Relaxed crystal structures

Al(NH3)2I3 (C2/m), relaxed in HSE06+D3:
{"group": "C2/m", "cell": {"a": 11.737, "b": 5.592, "c": 7.702, "beta": 128.41}, "sites": [["Al", "2a", 0, 0, 0], ["N", "4i", 0.0173, 0, 0.76], ["H", "4i", 0.0823, 0, 0.3919], ["H", "8j", 0.0725, 0.147, 0.7685], ["I", "2b", 0, 0.5, 0], ["I", "4i", 0.2926, 0, 0.3007]]}

ThNI (P4/nmm), relaxed in HSE06+D3:
{"group": "P4/nmm", "origin": 2, "cell": {"a": 4.067, "c": 8.873}, "sites": [["Th", "2c", 0.25, 0.25, 0.1275], ["N", "2a", 0.75, 0.25, 0], ["I", "2c", 0.25, 0.25, 0.6556]]}

Bi(NH3)2I3 (C2/m), relaxed in HSE06+D3:
{"group": "C2/m", "cell": {"a": 12.022, "b": 6.032, "c": 8.238, "beta": 126.19}, "sites": [["Bi", "2a", 0, 0, 0], ["N", "4i", 0.0405, 0, 0.7359], ["H", "4i", 0.054, 0, 0.3984], ["H", "8j", 0.0922, 0.1371, 0.7416], ["I", "2b", 0, 0.5, 0], ["I", "4i", 0.3048, 0, 0.3365]]}

NH4IBr2 (P-42m), relaxed in HSE06+D3:
{"group": "P-42m", "cell": {"a": 4.277, "c": 8.713}, "sites": [["I", "1a", 0, 0, 0], ["Br", "2g", 0, 0, 0.3091], ["N", "1b", 0.5, 0.5, 0.5], ["H", "4n", 0.3614, 0.3614, 0.5681]]}

NH4BiI4 (C2), relaxed in HSE06+D3:
{"group": "C2", "cell": {"a": 13.831, "b": 4.418, "c": 10.295, "beta": 129.2}, "sites": [["Bi", "2a", 0, 0.025, 0], ["I", "4c", 0.0849, 0.543, 0.8789], ["I", "4c", 0.2529, 0.0359, 0.3392], ["N", "2b", 0, 0.0226, 0.5], ["H", "4c", 0.0788, 0.1551, 0.5555], ["H", "4c", 0.0107, 0.8874, 0.5888]]}

Cd(NH3)I (C2/m), relaxed in HSE06+D3:
{"group": "C2/m", "cell": {"a": 18.711, "b": 4.45, "c": 5.878, "beta": 81.59}, "sites": [["Cd", "4i", 0.0689, 0, 0.0274], ["N", "4i", 0.1345, 0, 0.3261], ["I", "4i", 0.1631, 0.5, 0.8129], ["H", "4i", 0.1879, 0, 0.2592], ["H", "8j", 0.1273, 0.1817, 0.4317]]}

Li6NI3 (R-3), relaxed in HSE06+D3:
{"group": "R-3", "cell": {"a": 6.584, "c": 15.641}, "sites": [["N", "3a", 0, 0, 0], ["I", "3b", 0, 0, 0.5], ["I", "6c", 0, 0, 0.2455], ["Li", "18f", 0.7495, 0.7903, 0.0709]]}

Cd(NH3)I (R-3m), relaxed in HSE06+D3:
{"group": "R-3m", "cell": {"a": 5.635, "c": 21.518}, "sites": [["Cd", "6c", 0, 0, 0.0608], ["N", "6c", 0, 0, 0.1675], ["I", "6c", 0, 0, 0.406], ["H", "18h", 0.0965, 0.193, 0.1857]]}

Sr2NI (R-3m), relaxed in HSE06+D3:
{"group": "R-3m", "cell": {"a": 3.934, "c": 22.796}, "sites": [["N", "3a", 0, 0, 0], ["I", "3b", 0, 0, 0.5], ["Sr", "6c", 0, 0, 0.2764]]}

NH4Hg2I3 (P-42m), relaxed in HSE06+D3:
{"group": "P-42m", "cell": {"a": 4.639, "c": 11.654}, "sites": [["Hg", "2g", 0, 0, 0.1096], ["I", "2g", 0, 0, 0.342], ["I", "1d", 0.5, 0.5, 0], ["N", "1b", 0.5, 0.5, 0.5], ["H", "4n", 0.3722, 0.3722, 0.551]]}

Zn(NH3)I (C2/m), relaxed in HSE06+D3:
{"group": "C2/m", "cell": {"a": 17.338, "b": 4.326, "c": 5.714, "beta": 79.89}, "sites": [["Zn", "4i", 0.0657, 0, 0.0273], ["N", "4i", 0.1232, 0, 0.3121], ["I", "4i", 0.158, 0.5, 0.8068], ["H", "4i", 0.1823, 0, 0.2533], ["H", "8j", 0.1126, 0.1867, 0.4213]]}

Zn(NH3)2I2 (Fmm2), relaxed in HSE06+D3:
{"group": "Fmm2", "cell": {"a": 8.344, "b": 8.766, "c": 9.285}, "sites": [["Zn", "4a", 0, 0, 0], ["I", "8c", 0, 0.2521, 0.1486], ["N", "8d", 0.2147, 0, 0.8977], ["H", "8d", 0.3052, 0, 0.9711], ["H", "16e", 0.2313, 0.0928, 0.8336]]}
